Relaxed surfaces of In2W3O12 (Pbcn)

Miller indices refer to the conventional cell with roughly a = 13.7 Å, b = 9.9 Å, c = 10.0 Å. A slab's termination, or an adsorbate's site, needn't be the most stable one. Unless it was free, the lattice is the bulk crystal's, which may come from another functional.

A (100) slab with H2O added as an adsorbate (H2In8O49W12), relaxed in r2SCAN with the first 50 atoms held:
71
Lattice="9.7002 0 0 0 9.7956 0 0 0 27.8112" pbc="T T F"
O 1.707 0.168 6.245
O 7.993 5.066 6.245
O 1.409 2.936 6.904
O 8.292 7.833 6.904
O 8.861 0.988 7.314
O 0.839 5.885 7.314
W 0.964 1.234 7.353
W 8.737 6.132 7.353
In 2.358 4.559 7.782
In 7.342 9.457 7.782
O 4.058 3.269 8.108
O 5.643 8.166 8.108
O 6.066 1.224 8.452
O 3.635 6.121 8.452
O 1.608 0.866 8.981
O 8.092 5.764 8.981
W 5.085 2.449 9.302
W 4.615 7.347 9.302
O 1.697 4.099 9.68
O 8.003 8.997 9.68
O 6.093 3.683 10.071
O 3.607 8.581 10.071
O 4.055 1.707 10.541
O 5.645 6.604 10.541
In 2.433 0.354 10.899
In 7.267 5.252 10.899
O 8.926 3.956 11.183
O 0.774 8.853 11.183
W 0.982 3.713 11.251
W 8.718 8.611 11.251
O 1.294 2.007 11.63
O 8.406 6.904 11.63
O 1.697 4.765 12.484
O 8.003 9.663 12.484
O 6.547 4.765 12.827
O 3.153 9.663 12.827
O 6.144 2.007 13.681
O 3.556 6.904 13.681
W 5.832 3.713 14.06
O 4.076 3.956 14.129
W 3.868 8.611 14.06
O 5.624 8.853 14.129
In 7.283 0.354 14.412
In 2.417 5.252 14.412
O 8.905 1.707 14.77
O 0.795 6.604 14.77
O 1.243 3.683 15.24
O 8.457 8.581 15.24
O 6.547 4.099 15.631
O 3.153 8.997 15.631
W 0.222 2.464 16.023
W 9.468 7.358 16.016
O 6.438 0.814 16.329
O 3.201 5.771 16.34
O 8.45 6.142 16.813
O 1.197 1.237 16.878
O 8.904 3.282 17.219
O 0.772 8.16 17.254
In 2.463 9.452 17.519
In 7.182 4.554 17.59
O 3.986 0.951 18.017
W 5.791 1.179 17.956
W 3.808 6.12 17.983
O 5.596 5.837 18.061
O 6.208 2.878 18.378
O 3.409 7.831 18.424
O 6.548 0.126 19.077
O 2.988 5.085 19.079
O 8.176 5.098 19.542
H 9.14 5.058 19.507
H 7.944 5.992 19.823
